Relaxed structures: I4/mmm TiGa3(001) on P4/nmm TmOI(001)

1 cell of TiGa3(001) on 1 of TmOI(001), with [010] along [100]; the film is strained by +2.7% and +2.7% in the plane and −1.6% along its normal. The learned potential PET-MAD placed the film on the substrate, for up to three pairs of terminations. DFT then relaxed up to 6 Å on each side of the interface, with the rest of the substrate held and the rest of the film rigid, and the same atoms of each slab alone.

The interface (9 Ga, 4 I, 4 O, 3 Ti and 4 Tm atoms), relaxed in r2SCAN+rVV10:
24
Lattice="3.8527 0 0 0 3.8527 0 0 0 43.2" pbc="T T F"
I 1.925 3.851 7.204
Tm 0.001 1.924 9.124
O 1.927 1.925 10.239
O 0.001 3.851 10.239
Tm 1.926 0 11.351
I 0 1.926 13.243
I 1.926 0 16.48
Tm 0 1.926 18.381
O 1.927 1.925 19.442
O 0.001 3.852 19.442
Tm 1.927 3.852 20.502
I 0.001 1.923 22.392
Ga 1.927 3.848 25.198
Ti 0 1.922 25.357
Ga 1.926 1.921 27.41
Ga 0 3.847 27.41
Ga 3.851 1.92 29.55
Ti 1.925 3.847 29.608
Ga 1.925 1.922 31.742
Ga 0 3.848 31.744
Ti 3.852 1.916 33.817
Ga 1.928 3.845 33.888
Ga 1.925 1.926 35.994
Ga 0.001 3.851 35.99

The strained slab of I4/mmm TiGa3(001) alone (9 Ga and 3 Ti atoms), relaxed in r2SCAN+rVV10:
12
Lattice="3.8527 0 0 0 3.8527 0 0 0 24" pbc="T T F"
Ga 1.92 3.846 6.486
Ti 3.846 1.921 6.786
Ga 1.92 1.922 8.796
Ga 3.847 3.848 8.796
Ga 3.846 1.922 10.927
Ti 1.919 3.848 11.018
Ga 1.919 1.924 13.14
Ga 3.847 3.85 13.141
Ti 3.845 1.918 15.215
Ga 1.922 3.847 15.285
Ga 3.848 0 17.387
Ga 1.918 1.928 17.391

The interface (9 Ga, 4 I, 4 O, 3 Ti and 4 Tm atoms), relaxed in r2SCAN+rVV10:
24
Lattice="3.8527 0 0 0 3.8527 0 0 0 43.2" pbc="T T F"
I 1.925 3.851 6.664
Tm 0.001 1.924 8.584
O 1.927 1.925 9.699
O 0.001 3.851 9.699
Tm 1.926 0 10.811
I 0 1.926 12.704
I 1.926 0 15.941
Tm 0.001 1.926 17.853
O 1.928 1.926 18.914
O 0.001 3.852 18.914
Tm 1.927 3.852 19.974
I 0.003 1.923 21.884
Ga 1.956 1.874 25.672
Ga 0.03 3.801 25.672
Ti 0.03 1.875 27.737
Ga 1.956 3.802 27.793
Ga 1.957 1.874 29.879
Ga 0.03 3.8 29.879
Ti 1.956 3.8 32.008
Ga 0.031 1.875 32.08
Ga 1.959 1.876 34.217
Ga 0.036 3.801 34.218
Ti 0.035 1.867 36.252
Ga 1.958 3.79 36.434

The strained slab of I4/mmm TiGa3(001) alone (9 Ga and 3 Ti atoms), relaxed in r2SCAN+rVV10:
12
Lattice="3.8527 0 0 0 3.8527 0 0 0 24" pbc="T T F"
Ga 1.957 1.87 6.646
Ga 0.031 3.796 6.646
Ti 0.03 1.87 8.699
Ga 1.956 3.796 8.77
Ga 1.956 1.87 10.84
Ga 0.03 3.796 10.84
Ga 0.03 1.871 13.039
Ti 1.955 3.796 12.967
Ga 1.958 1.872 15.176
Ga 0.035 3.797 15.177
Ti 0.034 1.863 17.212
Ga 1.957 3.786 17.393
